Relaxed crystal structures

Mn2FeAg2 (P4/nmm), relaxed in r2SCAN:
{"group": "P4/nmm", "origin": 2, "cell": {"a": 2.887, "c": 18.149}, "sites": [["Mn", "2c", 0.25, 0.25, 0.0423], ["Fe", "2c", 0.25, 0.25, 0.8689], ["Mn", "2c", 0.25, 0.25, 0.2208], ["Ag", "2c", 0.25, 0.25, 0.6716], ["Ag", "2c", 0.25, 0.25, 0.4431]]}

MnFeRh2 (P4/mmm), relaxed in r2SCAN:
{"group": "P4/mmm", "cell": {"a": 3.016, "c": 6.076}, "sites": [["Mn", "1a", 0, 0, 0], ["Fe", "1b", 0, 0, 0.5], ["Rh", "2h", 0.5, 0.5, 0.2604]]}
